Relaxed structures from a DFT study of an O vacancy near the interface of orthorhombic Hf0.5Zr0.5O2(100) on amorphous SiO2

They can include metastable forms and reference structures, such as a clean host or a free molecule. Learned potentials proposed many of the starting structures, and made any amorphous part.

A periodic cell (Hf25O173Si37Zr25), relaxed in HSE06:
260
Lattice="11.3069 0 0 0.0483 11.343 0 0 0 25.8547" pbc="T T T"
O 9.698 7.98 0.023
O 11.213 10.25 0.063
O 6.75 1.065 0.19
O 2.889 6.001 0.16
O 4.965 7.648 0.242
O 9.319 1.89 0.293
O 0.357 6.781 0.321
O 7.277 8.848 0.262
O 4.904 4.135 0.418
O 2.463 10.925 0.389
Zr 2.418 1.834 0.962
Zr 9.122 4.125 0.964
Hf 1.103 4.974 0.962
Hf 3.567 9.294 1.067
Zr 11.3 8.587 1.212
Zr 4.651 5.842 1.306
Zr 6.838 10.688 1.292
Hf 10.466 0.602 1.446
Hf 5.917 2.784 1.376
Hf 8.232 7.396 1.408
O 4.245 1.618 1.794
O 8.794 10.749 1.759
O 10.916 3.713 1.853
O 6.594 6.205 1.88
O 1.866 8.46 1.893
O 7.691 3.328 2.443
O 5.321 10.091 2.413
O 0.934 1.092 2.465
O 2.019 3.406 2.45
O 8.89 5.612 2.596
O 9.906 7.931 2.568
O 3.202 5.587 2.659
O 4.159 7.917 2.667
O 11.03 10.23 2.698
O 6.476 1.024 2.758
O 0.707 6.157 2.939
O 5.296 4.051 3.011
O 7.489 8.698 2.962
O 3.018 10.747 3.037
O 9.795 1.632 3.11
Zr 4.592 0.511 3.623
Zr 0.258 2.85 3.624
Zr 2.425 7.33 3.623
Zr 7.061 5.12 3.661
Zr 9.269 9.697 3.73
Hf 7.952 1.817 4.03
Hf 3.431 4.082 4.024
Hf 10.309 6.302 4.025
Hf 5.654 8.595 3.969
Hf 1.259 10.884 3.988
O 3.517 1.998 4.471
O 10.354 4.25 4.532
O 5.842 6.542 4.482
O 1.262 8.799 4.509
O 8.114 11.11 4.538
O 0.517 1.285 5.028
O 5.075 10.348 5.033
O 7.305 3.566 5.067
O 2.762 5.82 5.123
O 9.579 8.097 5.058
O 1.688 3.553 5.239
O 8.482 5.828 5.229
O 3.957 8.083 5.267
O 10.724 10.38 5.277
O 6.207 1.299 5.353
O 4.695 4.272 5.717
O 0.197 6.54 5.718
O 6.979 8.831 5.667
O 2.488 11.099 5.711
O 9.182 2.038 5.757
Zr 2.313 1.802 6.287
Zr 9.11 4.088 6.306
Zr 4.581 6.349 6.287
Zr 0.08 8.633 6.273
Zr 6.861 10.892 6.292
Hf 10.366 0.638 6.611
Hf 8.126 7.432 6.596
Hf 3.655 9.685 6.614
Hf 5.86 2.887 6.671
Hf 1.367 5.14 6.661
O 6.43 6.252 7.119
O 1.924 8.582 7.138
O 4.138 1.762 7.191
O 10.943 4.004 7.182
O 8.678 10.855 7.186
O 0.825 1.143 7.583
O 9.896 7.965 7.641
O 7.626 3.449 7.729
O 3.146 5.673 7.692
O 5.41 10.247 7.657
O 11.032 10.228 7.826
O 1.985 3.409 7.945
O 8.777 5.7 7.851
O 4.272 7.992 7.866
O 6.521 1.175 7.995
O 0.76 6.285 8.341
O 7.524 8.589 8.318
O 9.772 1.783 8.422
O 5.247 3.984 8.424
O 3.074 10.842 8.359
Zr 6.943 5.234 8.921
Zr 2.502 7.439 8.881
Zr 9.227 9.748 8.884
Zr 4.744 0.653 8.964
Zr 0.176 2.896 8.952
Hf 1.226 10.832 9.136
Hf 10.216 6.425 9.187
Hf 5.706 8.721 9.283
Hf 7.931 1.949 9.362
Hf 3.425 4.056 9.351
O 5.711 6.631 9.688
O 1.217 8.78 9.653
O 10.335 4.369 9.861
O 3.545 1.995 9.973
O 8.323 11.304 9.982
O 0.651 1.229 10.075
O 9.609 8.165 10.221
O 2.727 5.84 10.261
O 5.154 10.48 10.253
O 7.308 3.728 10.432
O 8.422 5.982 10.404
O 10.726 10.388 10.363
O 3.893 8.21 10.531
O 6.199 1.472 10.641
O 1.608 3.555 10.647
O 7.032 8.993 10.923
O 11.318 6.563 11.028
O 9.166 2.238 11.147
O 4.66 4.328 11.054
O 2.295 10.88 11.088
Zr 4.447 6.419 11.448
Zr 0.132 8.676 11.443
Zr 2.183 1.58 11.492
Zr 9.053 4.294 11.518
Hf 9.976 0.429 11.65
Zr 6.739 10.994 11.686
Hf 8.224 7.579 11.812
Hf 1.215 5.267 11.894
Hf 5.906 3.087 12.134
O 6.378 6.406 12.15
O 1.825 8.284 12.272
Hf 3.372 9.534 12.254
O 0.3 1.5 12.544
O 10.836 3.979 12.627
O 8.447 11.161 12.597
O 2.983 5.871 12.839
O 9.872 8.219 12.856
O 10.937 10.375 12.949
O 3.477 1.076 12.95
O 8.777 5.846 12.988
O 6.081 1.312 13.149
O 5.151 10.444 13.07
O 4.616 7.78 13.165
O 1.878 3.329 13.31
O 7.454 3.857 13.252
Si 0.292 2.823 13.456
O 7.282 8.334 13.498
O 4.53 3.498 13.59
Si 6.106 7.282 13.556
Si 4.776 0.554 13.774
O 0.788 5.923 13.789
Si 10.292 9.308 13.999
O 2.681 9.946 14.089
Si 7.818 5.212 14.155
Si 2.261 6.217 14.334
Si 3.162 3.59 14.403
O 6.491 6.082 14.613
O 0.276 8.771 14.787
O 11.133 2.395 14.891
Si 1.838 9.053 15.116
O 9.169 9.607 15.119
O 2.89 4.979 15.181
O 2.499 7.559 15.191
O 4.737 0.701 15.399
O 2.877 2.427 15.497
O 8.7 5.07 15.496
Si 11.136 1.572 16.303
Si 4.117 1.871 16.366
O 5.092 3.17 16.531
O 9.576 7.407 16.514
O 1.73 9.864 16.536
O 9.538 1.5 16.63
Si 9.231 8.995 16.636
Si 9.442 5.811 16.745
O 10.821 5.009 17.032
Si 0.488 10.75 17.097
O 0.568 2.618 17.315
O 7.524 3.05 17.304
O 10.45 9.823 17.335
O 7.808 9.173 17.443
Si 6.076 3.579 17.746
O 3.694 1.425 17.87
Si 8.719 2.142 17.859
Si 11.098 3.8 18.094
O 6.141 5.154 18.138
O 8.672 5.59 18.133
O 0.836 0.042 18.544
O 8.082 0.948 18.724
O 9.749 3.089 18.68
Si 7.086 8.921 18.903
O 5.581 2.759 19.045
Si 7.362 5.815 19.012
O 5.471 9.055 19.187
Si 4.271 1.863 19.339
O 0.656 4.33 19.327
O 7.322 7.386 19.294
O 1.28 6.887 19.684
O 7.785 9.958 19.926
Si 8.455 0.054 20.009
O 0.582 9.365 20.039
Si 0.324 10.938 19.989
O 4.717 0.545 20.133
O 10.073 11.208 20.104
O 3.312 2.667 20.383
O 7.471 5.068 20.432
Si 1.158 5.424 20.367
O 3.095 8.694 20.411
Si 1.554 8.222 20.561
Si 4.697 8.788 20.61
O 2.626 5.085 20.916
O 0.973 0.404 21.18
O 5.079 4.368 21.233
O 8.012 0.866 21.306
Si 3.567 3.904 21.432
O 5.216 7.451 21.365
Si 4.688 0.169 21.711
Si 6.588 4.617 21.704
O 0.191 5.519 21.668
O 5.052 9.942 21.693
O 1.056 7.943 22.082
O 7.223 3.251 22.26
O 3.265 0.434 22.368
Si 7.244 1.658 22.445
O 5.753 1.051 22.544
Si 1.694 0.636 22.586
O 6.517 5.77 22.842
Si 0.461 6.624 22.829
Si 5.485 7.021 22.904
O 3.349 3.656 23.024
O 1.383 2.11 23.178
O 4.112 6.678 23.666
O 10.415 6.763 23.696
O 1.256 10.9 23.702
O 8.081 1.407 23.809
O 6.188 8.218 23.763
O 1.633 6.232 23.853
Si 2.497 2.841 24.142
Si 2.846 6.944 24.672
O 3.305 1.737 24.981
O 2.691 8.47 25.175
Si 7.935 1.907 25.309
Si 10.205 6.441 25.286
Si 5.896 8.676 25.266
Si 1.154 11.088 25.284
O 1.868 3.575 25.502
O 10.692 4.799 25.548
O 7.448 3.406 25.67
O 5.226 10.099 25.652
O 0.597 1.209 25.799
O 8.656 5.895 25.837

A periodic cell (Hf50O347Si74Zr50, charge +2), relaxed in HSE06:
521
Lattice="11.3553 11.343 0 -11.2586 11.343 0 0 0 25.8547" pbc="T T T"
O -1.633 7.985 0.04
O -1.543 19.331 0.036
O -0.109 10.255 0.052
O 2.934 17.365 0.05
O -0.022 21.565 0.086
O 2.873 5.987 0.22
O 4.954 7.627 0.248
O -6.332 7.663 0.234
O 7.273 8.834 0.241
O -4.506 12.425 0.187
O 6.796 12.387 0.165
O 0.322 6.776 0.347
O -4.027 8.862 0.279
O -1.932 13.246 0.285
O 9.368 13.208 0.272
O 0.456 18.16 0.252
O -8.825 10.949 0.405
O 2.448 10.922 0.361
O -6.355 15.479 0.405
O 4.967 15.492 0.385
Zr -2.119 15.487 0.938
Zr -2.208 4.113 0.954
Hf 1.07 4.964 0.958
Zr -8.845 13.18 0.959
Zr 2.45 13.172 0.971
Hf 1.183 16.367 0.979
Hf -7.714 9.331 1.095
Hf 3.557 9.303 1.075
Zr -0.02 8.598 1.216
Zr 0.053 19.908 1.245
Zr 4.658 5.827 1.329
Zr -4.465 10.707 1.29
Zr 6.838 10.672 1.284
Hf 5.956 14.123 1.346
Zr 4.683 17.197 1.265
Hf -3.091 7.398 1.426
Hf -0.799 11.946 1.439
Hf 10.512 11.935 1.444
Hf -5.337 14.133 1.365
Hf -3.026 18.739 1.398
O -0.413 3.706 1.845
O 8.795 10.745 1.754
O -2.515 10.757 1.761
O -7.016 12.964 1.781
O 4.288 12.97 1.786
O -0.327 15.091 1.838
O -4.738 6.213 1.88
O 1.852 8.464 1.896
O -4.656 17.549 1.873
O 1.942 19.813 1.88
O 2.011 3.419 2.43
O -5.984 10.09 2.408
O 5.312 10.095 2.402
O -3.56 14.679 2.424
O 7.717 14.67 2.417
O 0.936 1.095 2.456
O 0.971 12.43 2.456
O 2.062 14.727 2.47
O -2.435 5.609 2.596
O -1.404 7.928 2.577
O 3.175 16.921 2.566
O -2.362 16.96 2.581
O -1.369 19.281 2.578
O 3.226 5.594 2.697
O -7.138 7.902 2.676
O 4.149 7.93 2.669
O -0.283 10.232 2.697
O 6.522 12.366 2.743
O -0.229 21.575 2.711
O -4.784 12.374 2.751
O 0.707 6.14 2.942
O 7.48 8.714 2.945
O 0.73 17.558 2.901
O -3.819 8.695 2.978
O -8.284 10.742 3.037
O 3.013 10.758 3.016
O -5.959 15.399 2.997
O 5.319 15.413 2.982
O -1.517 1.631 3.101
O -1.462 12.992 3.098
Zr 0.253 2.853 3.617
Zr 2.419 7.326 3.622
Zr -6.661 11.86 3.623
Zr 4.643 11.859 3.615
Zr 0.297 14.194 3.616
Zr 2.474 18.682 3.617
Zr -4.264 5.123 3.651
Zr -2.039 9.696 3.737
Zr 9.263 9.701 3.731
Zr -4.19 16.462 3.65
Hf 3.431 4.082 4.031
Hf -1.005 6.298 4.022
Hf -5.652 8.595 3.977
Hf 5.652 8.596 3.962
Hf -10.045 10.888 3.991
Hf 1.259 10.883 3.983
Hf -3.303 13.165 4.019
Hf 7.995 13.159 4.019
Hf 3.47 15.427 3.991
Hf -0.96 17.657 4.025
O -0.963 4.245 4.524
O -5.469 6.544 4.488
O 5.846 6.543 4.473
O 1.263 8.804 4.511
O -3.191 11.117 4.534
O 8.114 11.115 4.538
O -7.746 13.337 4.465
O 3.573 13.35 4.467
O -0.896 15.606 4.524
O 1.317 20.145 4.507
O 0.514 1.288 5.024
O 5.076 10.35 5.023
O -6.235 10.351 5.029
O 0.569 12.628 5.024
O 7.348 14.907 5.048
O 2.758 5.824 5.135
O -1.731 8.098 5.065
O -3.947 14.909 5.054
O 2.817 17.16 5.08
O -1.68 19.444 5.066
O 1.685 3.554 5.226
O -2.834 5.83 5.228
O 1.736 14.9 5.238
O -2.774 17.175 5.224
O -7.353 8.085 5.283
O 3.962 8.083 5.268
O -0.582 10.381 5.275
O -5.057 12.644 5.339
O 6.25 12.643 5.345
O -0.531 21.723 5.288
O 0.191 6.541 5.713
O -4.33 8.837 5.673
O 6.984 8.834 5.664
O -8.823 11.1 5.72
O 2.495 11.104 5.703
O -2.066 13.383 5.746
O -6.557 15.616 5.706
O 4.74 15.618 5.702
O 0.257 17.89 5.708
O 9.224 13.378 5.755
Zr -2.203 4.087 6.297
Zr 4.586 6.35 6.279
Zr 0.08 8.633 6.269
Zr -4.445 10.897 6.287
Zr 6.861 10.895 6.288
Zr -8.95 13.147 6.285
Zr 2.363 13.151 6.277
Zr -2.14 15.431 6.298
Zr 4.622 17.685 6.282
Zr 0.129 19.98 6.278
Hf -3.186 7.434 6.594
Hf -7.655 9.688 6.622
Hf 3.659 9.688 6.605
Hf -0.885 11.982 6.607
Hf 10.41 11.983 6.614
Hf -3.129 18.78 6.596
Hf 1.366 5.143 6.651
Hf -5.391 14.23 6.658
Hf 5.9 14.232 6.658
Hf 1.411 16.483 6.654
O -4.893 6.267 7.124
O 1.931 8.579 7.128
O -4.82 17.597 7.112
O -0.363 3.999 7.168
O -2.625 10.858 7.184
O 8.676 10.857 7.196
O -7.121 13.11 7.192
O 4.182 13.108 7.196
O -0.308 15.344 7.179
O 1.962 19.942 7.159
O 0.819 1.147 7.588
O -1.415 7.968 7.642
O 5.41 10.248 7.648
O -5.902 10.253 7.649
O 0.882 12.488 7.59
O 3.153 5.668 7.69
O -3.621 14.789 7.71
O 7.664 14.794 7.714
O 3.182 17.028 7.679
O -1.358 19.314 7.654
O -2.55 5.707 7.845
O -0.268 10.228 7.826
O -0.23 21.574 7.848
O 1.993 3.402 7.921
O -7.048 8.005 7.897
O 4.281 7.992 7.864
O -2.471 17.046 7.851
O -4.727 12.516 7.975
O 6.568 12.518 7.989
O 2.036 14.755 7.953
O 0.761 6.288 8.331
O -3.788 8.593 8.33
O 7.534 8.594 8.326
O 0.806 17.634 8.342
O -1.535 1.774 8.428
O -8.236 10.848 8.381
O 3.075 10.839 8.363
O -1.472 13.119 8.416
O -5.999 15.325 8.408
O 5.284 15.335 8.415
Zr 0.18 2.897 8.936
Zr -4.384 5.239 8.91
Zr 2.507 7.451 8.86
Zr -2.078 9.75 8.882
Zr 9.229 9.752 8.896
Zr -6.5 11.989 8.948
Zr -4.298 16.57 8.903
Zr 2.542 18.787 8.893
Zr 4.788 11.995 8.957
Zr 0.235 14.237 8.954
Hf 1.227 10.843 9.138
Hf -1.101 6.432 9.165
Hf -10.083 10.82 9.153
Hf -1.039 17.781 9.195
Hf 3.433 4.056 9.32
Hf -5.602 8.718 9.297
Hf 5.716 8.72 9.278
Hf -3.309 13.271 9.341
Hf 7.979 13.285 9.345
Hf 3.47 15.4 9.36
O 1.23 8.792 9.645
O -5.614 6.631 9.705
O 5.735 6.629 9.679
O 1.261 20.117 9.695
O -1.019 4.367 9.796
O -0.906 15.721 9.852
O -2.994 11.284 9.982
O 8.322 11.299 10.003
O -7.692 13.328 10.006
O 3.602 13.332 10.008
O 0.675 1.23 10.092
O 0.704 12.575 10.102
O 2.76 5.848 10.237
O -1.703 8.173 10.233
O -6.111 10.488 10.236
O 5.173 10.477 10.239
O 2.778 17.19 10.264
O -1.65 19.519 10.255
O -2.899 5.994 10.414
O -0.577 10.396 10.366
O -3.93 15.052 10.39
O 7.345 15.063 10.4
O -2.825 17.324 10.411
O -0.535 21.742 10.401
O 3.91 8.209 10.529
O 1.611 3.576 10.583
O -7.424 8.237 10.606
O -5.043 12.804 10.62
O 6.246 12.806 10.63
O 1.671 14.895 10.661
O 0.022 6.578 10.975
O -4.28 8.965 10.959
O 7.027 8.97 10.954
O -6.575 15.666 11.026
O 0.071 17.928 11.041
O -9.04 10.844 11.135
O 2.29 10.862 11.116
O -2.076 13.559 11.136
O 4.707 15.681 11.053
O -2.151 2.236 11.157
Zr 4.497 6.417 11.419
Zr 0.137 8.676 11.421
Zr -2.274 4.298 11.469
Zr -9.052 12.889 11.477
Zr 2.23 12.906 11.52
Zr -2.202 15.622 11.496
Zr 4.494 17.781 11.464
Zr 0.168 20.035 11.478
Zr -4.557 10.969 11.681
Zr 6.726 10.98 11.68
Hf -1.268 11.759 11.68
Hf 9.99 11.767 11.685
Hf 1.279 5.318 11.788
Hf -3.07 7.577 11.845
Hf -3.018 18.913 11.845
Hf 1.261 16.608 11.877
Hf -5.346 14.382 12.057
Hf 5.926 14.394 12.088
O -4.929 6.417 12.178
O -4.846 17.738 12.151
O 1.829 8.225 12.26
Hf 3.367 9.493 12.265
O -0.407 4.048 12.41
Hf -7.982 9.543 12.393
O 1.83 19.659 12.397
O 0.255 1.504 12.609
O -2.845 11.127 12.603
O 8.427 11.14 12.627
O 0.332 12.827 12.612
O -0.399 15.324 12.564
O 3.052 5.811 12.806
O 3.017 17.217 12.84
O -1.383 8.154 12.877
O -1.377 19.563 12.929
O -2.535 5.801 13.027
O -0.336 10.315 12.957
O -7.804 12.281 12.964
O 3.499 12.381 12.999
O -2.473 17.151 13.003
O -0.336 21.73 13.017
O -6.133 10.385 13.107
O 5.149 10.414 13.061
O -5.181 12.608 13.117
O 6.107 12.629 13.138
O 1.952 3.276 13.168
O -6.706 7.771 13.226
O 4.638 7.753 13.153
O -3.812 15.151 13.174
O 7.459 15.163 13.212
Si 0.34 2.941 13.269
O 1.931 14.632 13.342
O -4.004 8.312 13.547
Si 0.327 14.195 13.453
O -6.707 14.726 13.549
Si 6.117 7.247 13.567
Si -5.206 7.289 13.585
O 7.3 8.293 13.555
O 4.582 14.814 13.576
O 0.839 5.831 13.744
Si -6.463 11.851 13.778
Si 4.82 11.858 13.782
O 0.826 17.211 13.802
Si -0.917 9.228 14.019
Si -3.568 5.16 14.114
O 2.742 9.848 14.138
Si -3.468 16.476 14.113
Si -0.968 20.664 14.068
Si 3.181 3.484 14.335
Si 2.319 6.106 14.281
O -8.626 9.911 14.313
Si 2.297 17.508 14.34
Si 3.23 14.899 14.407
O -4.839 6.063 14.631
O -4.777 17.357 14.6
O -0.132 2.935 14.775
O 0.37 8.679 14.807
O -0.239 13.93 14.897
O 0.297 20.144 14.92
O 2.887 4.849 15.139
Si 1.943 8.9 15.143
O 2.594 7.41 15.165
O -2.027 9.455 15.177
O 9.186 9.628 15.232
O 2.961 16.29 15.18
O 2.503 18.813 15.262
Si 1.865 20.303 15.253
O -6.518 12.009 15.406
O 4.81 11.99 15.414
O -8.445 13.667 15.417
O -2.748 4.888 15.513
O -2.624 16.191 15.458
O 3.012 13.785 15.56
O 0.382 11.564 16.055
Si -0.25 13.03 16.236
Si -0.411 2.847 16.282
Si -7.223 13.15 16.341
O -1.901 18.582 16.308
Si 4.241 13.17 16.395
O -1.66 7.162 16.496
O -6.29 14.478 16.517
O -1.631 1.869 16.614
O -1.806 12.84 16.632
O 5.344 14.372 16.591
Si -2.171 20.14 16.628
Si -1.997 5.616 16.732
Si -1.951 8.793 16.657
O 1.89 9.511 16.659
Si -1.941 17.009 16.679
O 1.74 20.87 16.845
O -0.729 4.451 16.956
O -0.528 16.304 17.051
Si 0.649 10.401 17.173
O -3.842 14.369 17.283
O 0.708 2.704 17.446
O 7.691 9.052 17.446
O -0.708 9.505 17.424
O 0.515 13.91 17.359
O -3.371 8.995 17.451
O -0.91 20.634 17.571
O 7.694 14.272 17.707
Si -5.296 14.884 17.719
O -7.682 12.722 17.848
Si 0.553 21.194 17.842
O 3.764 12.766 17.899
Si -2.649 13.47 17.854
Si 6.194 14.827 17.882
Si 8.943 13.366 18.046
Si -0.259 15.107 18.127
O -5.242 16.453 18.128
O -2.71 16.894 18.076
O -2.53 5.452 18.228
O 6.29 16.426 18.176
Si -0.137 3.681 18.445
O 1.033 11.178 18.54
O -10.917 11.37 18.475
O 8.584 11.952 18.679
O -3.316 12.288 18.72
O -1.625 14.419 18.691
Si -4.091 8.842 18.917
Si 6.986 8.831 18.921
O -1.379 2.853 19.038
O -5.78 14.053 19.014
Si -4 17.085 18.988
Si -3.874 5.739 19.09
O -5.712 8.995 19.175
O 5.394 9.038 19.229
O 5.604 14.072 19.167
O -3.866 7.31 19.347
O 7.202 7.302 19.321
Si -7.092 13.175 19.312
O 0.623 15.641 19.349
O 0.667 4.603 19.368
Si 4.281 13.173 19.393
O 0.883 20.722 19.527
O 1.402 18.176 19.562
O 1.337 7.056 19.802
O -3.384 9.914 19.896
O -1.192 11.408 19.859
O 7.743 9.832 19.951
Si 0.338 11.006 19.988
Si -2.777 11.41 19.96
Si 0.304 22.285 20.048
Si 8.552 11.195 20.115
O -6.663 11.854 20.11
O 4.71 11.84 20.166
O 0.436 9.445 20.31
O -8.058 14.006 20.345
Si 1.191 16.744 20.339
O -8.127 8.643 20.356
O 3.344 13.996 20.442
O -3.839 16.321 20.388
Si 1.701 19.511 20.397
O -3.794 4.999 20.502
Si 1.26 5.605 20.476
O 3.04 8.903 20.532
O 10.068 10.812 20.544
Si -6.507 8.755 20.588
Si 1.53 8.372 20.733
Si 4.651 8.818 20.679
O 2.724 5.142 20.888
O 2.643 16.405 20.913
O -10.147 11.6 21.144
O 1.005 11.881 21.151
O 8.001 12.22 21.204
O -3.164 12.142 21.322
O -6.167 15.529 21.262
O 5.12 15.737 21.264
Si 3.546 3.869 21.421
O -6.006 7.433 21.361
O 5.09 7.436 21.395
Si 3.61 15.253 21.468
O -6.201 9.93 21.65
O 0.214 17.001 21.6
O 0.263 5.58 21.735
Si -6.551 11.494 21.687
Si -4.67 15.886 21.698
O 5.111 9.94 21.754
Si 4.715 11.492 21.753
Si 6.631 15.934 21.762
O 0.921 19.477 21.81
O 1.112 7.986 22.245
O -3.952 14.562 22.256
O 7.258 14.558 22.294
O -7.945 11.724 22.419
O 3.286 11.749 22.393
Si -3.956 12.966 22.43
Si 7.285 12.964 22.439
O -5.467 12.395 22.457
Si -9.512 11.911 22.624
Si 1.718 12.028 22.584
O 5.791 12.385 22.554
Si 0.461 18.149 22.727
O -4.777 17.078 22.787
O -4.76 5.757 22.882
Si 0.473 6.66 22.937
Si -5.767 7.031 22.921
Si 5.443 6.976 22.915
O 3.248 3.656 22.994
O 1.358 2.047 23.13
O 3.4 15.047 23.062
O 1.443 13.502 23.184
O 4.195 18.069 23.642
O 4.097 6.605 23.709
O -0.915 6.781 23.726
O -10.042 10.844 23.713
O 1.196 10.941 23.674
O 1.715 17.868 23.663
O -0.846 18.203 23.66
O -5.074 8.238 23.767
O 6.163 8.168 23.762
O -3.171 12.706 23.817
O 8.149 12.687 23.779
O 1.622 6.194 23.941
Si 2.436 2.825 24.129
Si 2.552 14.21 24.173
Si 2.919 18.385 24.626
Si 2.852 6.919 24.729
O -7.989 13.074 24.948
O 3.356 13.092 24.988
O 2.689 8.454 25.184
O 2.796 19.895 25.163
Si -1.136 6.445 25.314
Si 5.881 8.65 25.264
Si -5.397 8.695 25.27
Si -10.139 11.063 25.306
Si 1.132 11.098 25.268
Si 7.99 13.216 25.284
Si -3.315 13.257 25.303
Si -1.032 17.817 25.258
O 1.818 3.564 25.476
O -0.645 4.799 25.54
O 1.921 14.934 25.53
O -0.542 16.184 25.522
O -6.063 10.122 25.647
O 5.215 10.078 25.642
O 7.503 14.721 25.625
O -3.798 14.761 25.642
O 0.593 1.189 25.782
O -2.681 5.896 25.848
O 0.637 12.563 25.792
O -2.589 17.257 25.806
